Relaxed structures: P4/mmm CoPt(001) on P63/mmc La(0001)

5 cells of CoPt(001) on 3 of La(0001), with [110] along [11-20]; the film is strained by +3.1% and −0.8% in the plane and −1.3% along its normal. The learned potential PET-MAD placed the film on the substrate, for up to three pairs of terminations. DFT then relaxed up to 6 Å on each side of the interface, with the rest of the substrate held and the rest of the film rigid, and the same atoms of each slab alone.

The interface (20 Co, 12 La and 20 Pt atoms), relaxed in r2SCAN+rVV10:
52
Lattice="3.7503 0 0 -1.8751 9.7435 0 0 0 38.4" pbc="T T F"
La 0.004 2.159 7.309
La 1.879 5.407 7.309
La 0.004 8.655 7.309
La 1.887 3.236 10.078
La 0.012 6.484 10.078
La -1.863 9.732 10.078
La 2.133 5.224 13.009
La 0.07 1.996 13.077
La -0.006 8.427 13.085
La 1.788 1.982 15.955
La 0.769 5.309 16.046
La 1.778 8.648 15.97
Pt 3.267 1.43 18.283
Pt -0.485 9.239 18.29
Pt 1.324 3.401 18.373
Pt -0.598 5.337 18.382
Pt 1.319 7.266 18.379
Co 1.384 1.43 20.12
Co -0.541 3.36 20.133
Co -0.546 7.313 20.138
Co 1.386 9.245 20.12
Co 1.286 5.332 20.174
Pt 3.227 1.438 21.956
Pt 1.339 3.382 21.966
Pt -0.549 5.336 21.963
Pt 1.338 7.292 21.965
Pt -0.524 9.237 21.956
Co 1.341 1.439 23.796
Co -0.534 3.388 23.796
Co 1.341 5.337 23.796
Co -0.534 7.285 23.796
Co 1.341 9.234 23.796
Pt 3.216 1.439 25.627
Pt 1.341 3.388 25.627
Pt -0.534 5.337 25.627
Pt 1.341 7.285 25.627
Pt -0.534 9.234 25.627
Co 1.341 1.439 27.459
Co -0.534 3.388 27.459
Co 1.341 5.337 27.459
Co -0.534 7.285 27.459
Co 1.341 9.234 27.459
Pt 3.216 1.439 29.29
Pt 1.341 3.388 29.29
Pt -0.534 5.337 29.29
Pt 1.341 7.285 29.29
Pt -0.534 9.234 29.29
Co 1.341 1.439 31.121
Co -0.534 3.388 31.121
Co 1.341 5.337 31.121
Co -0.534 7.285 31.121
Co 1.341 9.234 31.121

The strained slab of P4/mmm CoPt(001) alone (20 Co and 20 Pt atoms), relaxed in r2SCAN+rVV10:
40
Lattice="3.7503 0 0 -1.8751 9.7435 0 0 0 25.92" pbc="T T F"
Pt 3.224 1.438 6.608
Pt 1.348 3.387 6.608
Pt -0.527 5.336 6.608
Pt 1.348 7.284 6.608
Pt -0.527 9.233 6.608
Co 1.348 1.438 8.349
Co -0.527 3.387 8.349
Co 1.348 5.336 8.349
Co -0.527 7.284 8.349
Co 1.348 9.233 8.349
Pt 3.223 1.438 10.227
Pt 1.348 3.387 10.227
Pt -0.527 5.336 10.227
Pt 1.348 7.284 10.227
Pt -0.527 9.233 10.227
Co 1.348 1.438 12.044
Co -0.527 3.387 12.044
Co 1.348 5.336 12.044
Co -0.527 7.284 12.044
Co 1.348 9.233 12.044
Pt 3.223 1.438 13.876
Pt 1.348 3.387 13.876
Pt -0.527 5.336 13.876
Pt 1.348 7.284 13.876
Pt -0.527 9.233 13.876
Co 1.348 1.438 15.707
Co -0.527 3.387 15.707
Co 1.348 5.336 15.707
Co -0.527 7.284 15.707
Co 1.348 9.233 15.707
Pt 3.223 1.438 17.538
Pt 1.348 3.387 17.538
Pt -0.527 5.336 17.538
Pt 1.348 7.284 17.538
Pt -0.527 9.233 17.538
Co 1.348 1.438 19.369
Co -0.527 3.387 19.369
Co 1.348 5.336 19.369
Co -0.527 7.284 19.369
Co 1.348 9.233 19.369

The interface (20 Co, 12 La and 20 Pt atoms), relaxed in r2SCAN+rVV10:
52
Lattice="3.7503 0 0 -1.8751 9.7435 0 0 0 38.4" pbc="T T F"
La 0.004 2.159 7.431
La 1.879 5.407 7.431
La 0.004 8.655 7.431
La 1.887 3.236 10.199
La 0.012 6.484 10.199
La -1.863 9.732 10.199
La -0.114 2.247 13.133
La 1.76 5.554 13.15
La -0.12 8.701 13.146
La 2.293 0.608 16.066
La 0.865 3.887 16.084
La -1.224 7.113 16.313
Co 3.656 0.28 18.343
Co 1.657 2.221 18.337
Co 1.473 5.914 18.301
Co -0.054 8.286 18.296
Co -0.361 4.181 18.352
Pt -0.221 2.226 20.09
Pt -0.269 6.133 20.055
Pt 1.694 8.059 20.051
Pt 1.708 0.28 20.16
Pt 1.597 4.168 20.164
Co 1.632 6.141 21.948
Co -0.204 8.053 21.946
Co 3.557 0.265 21.968
Co 1.654 2.223 21.976
Co -0.253 4.181 21.971
Pt 1.652 0.275 23.792
Pt -0.223 2.223 23.792
Pt 1.652 4.172 23.792
Pt -0.224 6.121 23.792
Pt 1.652 8.069 23.792
Co 3.527 0.275 25.623
Co 1.652 2.223 25.623
Co -0.223 4.172 25.623
Co 1.652 6.121 25.623
Co -0.223 8.069 25.623
Pt 1.652 0.275 27.454
Pt -0.223 2.223 27.454
Pt 1.652 4.172 27.454
Pt -0.224 6.121 27.454
Pt 1.652 8.069 27.454
Co 3.527 0.275 29.285
Co 1.652 2.223 29.285
Co -0.223 4.172 29.285
Co 1.652 6.121 29.285
Co -0.223 8.069 29.285
Pt 1.652 0.275 31.116
Pt -0.223 2.223 31.116
Pt 1.652 4.172 31.116
Pt -0.224 6.121 31.116
Pt 1.652 8.069 31.116

The strained slab of P4/mmm CoPt(001) alone (20 Co and 20 Pt atoms), relaxed in r2SCAN+rVV10:
40
Lattice="3.7503 0 0 -1.8751 9.7435 0 0 0 25.92" pbc="T T F"
Co 3.524 0.272 6.595
Co 1.649 2.221 6.595
Co -0.226 4.17 6.595
Co 1.649 6.118 6.595
Co -0.226 8.067 6.595
Pt 1.649 0.272 8.376
Pt -0.226 2.221 8.376
Pt 1.649 4.17 8.376
Pt -0.226 6.118 8.376
Pt 1.649 8.067 8.376
Co 3.524 0.272 10.209
Co 1.649 2.221 10.209
Co -0.226 4.17 10.209
Co 1.649 6.118 10.209
Co -0.226 8.067 10.209
Pt 1.649 0.272 12.044
Pt -0.226 2.221 12.044
Pt 1.649 4.17 12.044
Pt -0.226 6.118 12.044
Pt 1.649 8.067 12.044
Co 3.524 0.272 13.876
Co 1.649 2.221 13.876
Co -0.226 4.17 13.876
Co 1.649 6.118 13.876
Co -0.226 8.067 13.876
Pt 1.649 0.272 15.707
Pt -0.226 2.221 15.707
Pt 1.649 4.17 15.707
Pt -0.226 6.118 15.707
Pt 1.649 8.067 15.707
Co 3.524 0.272 17.538
Co 1.649 2.221 17.538
Co -0.226 4.17 17.538
Co 1.649 6.118 17.538
Co -0.226 8.067 17.538
Pt 1.649 0.272 19.369
Pt -0.226 2.221 19.369
Pt 1.649 4.17 19.369
Pt -0.226 6.118 19.369
Pt 1.649 8.067 19.369
